Relaxed crystal structures

HgS (P3221), relaxed in r2SCAN:
{"group": "P3_221", "cell": {"a": 4.268, "c": 9.641}, "sites": [["Hg", "3a", 0.7456, 0, "2/3"], ["S", "3b", 0.4718, 0, "1/6"]]}

CuHg2S2I (Cmc21), relaxed in r2SCAN:
{"group": "Cmc2_1", "cell": {"a": 12.549, "b": 7.287, "c": 6.941}, "sites": [["Hg", "8b", 0.1944, 0.3689, 0.025], ["Cu", "4a", 0, 0.1979, 0.4569], ["S", "8b", 0.1565, 0.3209, 0.3787], ["I", "4a", 0, 0.1565, 0.8443]]}

LiHg2S2I (Cmc21), relaxed in r2SCAN:
{"group": "Cmc2_1", "cell": {"a": 12.928, "b": 7.418, "c": 6.955}, "sites": [["Hg", "8b", 0.2032, 0.3641, 0.025], ["Li", "4a", 0, 0.1936, 0.465], ["S", "8b", 0.1628, 0.3345, 0.377], ["I", "4a", 0, 0.1729, 0.8662]]}

LiHg3S3I (R3m), relaxed in r2SCAN:
{"group": "R3m", "cell": {"a": 8.599, "c": 10.169}, "sites": [["Hg", "9b", 0.1924, 0.8076, 0.345], ["S", "9b", 0.1736, 0.8264, 0.5972], ["Li", "3a", 0, 0, 0.9951], ["I", "3a", 0, 0, 0.2608]]}

MgHg2Se2S (Cmc21), relaxed in PBE:
{"group": "Cmc2_1", "cell": {"a": 12.89, "b": 7.418, "c": 7.019}, "sites": [["Hg", "8b", 0.1618, 0.324, 0], ["Mg", "4a", 0, 0.152, 0.521], ["Se", "8b", 0.1592, 0.3281, 0.3862], ["S", "4a", 0, 0.1498, 0.8733]]}

Hg2GeSe2S2 (C2), relaxed in r2SCAN:
{"group": "I2", "cell": {"a": 5.68, "b": 11.252, "c": 5.618, "beta": 89.08}, "sites": [["Ge", "2a", 0, 0, 0], ["Hg", "2a", 0, 0.5032, 0], ["Hg", "2b", 0.5, 0.2553, 0], ["Se", "4c", 0.1902, 0.1346, 0.2612], ["S", "4c", 0.7555, 0.8789, 0.199]]}

Hg2GeSe2S2 (P21), relaxed in r2SCAN:
{"group": "P2_1", "cell": {"a": 5.608, "b": 11.325, "c": 5.655, "beta": 89.87}, "sites": [["Ge", "2a", 0.7405, 0, 0.7613], ["Hg", "2a", 0.7494, 0.502, 0.7392], ["Hg", "2a", 0.2529, 0.251, 0.7586], ["Se", "2a", 0.9368, 0.1334, 0.0216], ["S", "2a", 0.5486, 0.1223, 0.5173], ["S", "2a", 0.4953, 0.8792, 0.9584], ["Se", "2a", 0.0027, 0.867, 0.5658]]}

Hg3GeSeS4 (P1), relaxed in r2SCAN:
{"group": "P1", "cell": {"a": 7.004, "b": 6.776, "c": 5.683, "alpha": 113.65, "beta": 111.34, "gamma": 80.39}, "sites": [["Hg", "1a", 0.1827, 0.596, 0.3374], ["Hg", "1a", 0.4354, 0.1727, 0.9004], ["Hg", "1a", 0.7765, 0.4007, 0.5962], ["Ge", "1a", 0, 0, 0], ["Se", "1a", 0.5273, 0.5544, 0.2408], ["S", "1a", 0.1089, 0.2631, 0.4102], ["S", "1a", 0.2701, 0.8646, 0.8595], ["S", "1a", 0.7344, 0.0746, 0.6811], ["S", "1a", 0.8737, 0.7448, 0.053]]}
